Relaxed point defects in W7Mo (R-3m)

Each is one defect in a periodic cell, named by the atoms that it adds and removes. Nearby atoms may have rearranged, and its site needn't be the most stable one. Unless it was free, the lattice is the bulk crystal's, which may come from another functional.

One interstitial S atom (Mo8SW56), relaxed in r2SCAN with the lattice free:
65
Lattice="8.9822 5.2359 -3.7029 8.9821 -5.2359 3.7029 0 -10.4214 -3.6316" pbc="T T T"
W 8.986 -5.2 -5.962
W 8.994 -2.586 -5.052
W 6.815 -6.504 -5.049
W 11.216 -6.51 -5.038
Mo 13.483 -7.745 -4.165
Mo 8.992 0.016 -4.154
W 8.98 -7.812 -4.116
W 6.757 -3.869 -4.143
W 11.225 -3.916 -4.108
Mo 4.501 -8.224 -3.801
W 8.984 2.611 -3.252
W 11.175 -9.068 -3.229
W 15.792 -9.068 -3.229
W 4.501 -5.171 -3.163
Mo 8.981 -5.206 -3.199
W 13.483 -5.203 -3.189
W 6.756 -1.294 -3.223
W 11.228 -1.295 -3.228
W 2.202 -9.183 -3.147
W 6.8 -9.183 -3.147
W 13.483 -10.008 -2.544
W 8.998 -10.436 -2.26
W 2.248 -6.541 -2.257
W 6.754 -6.541 -2.257
W 11.224 -6.495 -2.283
W 15.743 -6.495 -2.283
W 4.501 -2.612 -2.301
W 8.991 -2.609 -2.298
W 13.483 -2.604 -2.291
W 6.754 1.277 -2.303
W 11.227 1.319 -2.339
W 4.501 -10.517 -2.207
W 13.483 0.02 -1.477
S 13.483 -11.777 -1.358
W 2.248 -3.922 -1.382
W 6.754 -3.922 -1.382
W 11.227 -3.909 -1.364
W 15.74 -3.909 -1.364
W 4.501 -0.082 -1.392
W 8.99 -0.003 -1.399
W 6.768 -11.746 -1.335
W 11.169 -11.74 -1.346
W 4.501 -7.855 -1.263
W 8.99 -7.822 -1.349
W 13.483 -7.729 -1.342
W 4.501 -5.227 -0.459
Mo 8.992 -5.22 -0.451
W 2.246 -1.337 -0.46
W 6.757 -1.337 -0.46
W 11.227 -1.287 -0.494
W 15.74 -1.287 -0.494
W 9.004 -13.048 -0.413
W 6.759 -9.152 -0.405
W 11.227 -9.105 -0.44
W 13.483 -5.214 -0.438
Mo 13.483 -2.654 0.395
Mo 4.501 -2.632 0.446
Mo 9.003 -10.442 0.504
W 6.756 -6.531 0.475
W 11.228 -6.53 0.48
W 9 -2.625 0.451
W 8.993 -7.845 1.404
W 11.23 -3.959 1.4
W 6.757 -3.917 1.363
W 8.995 -5.239 2.303
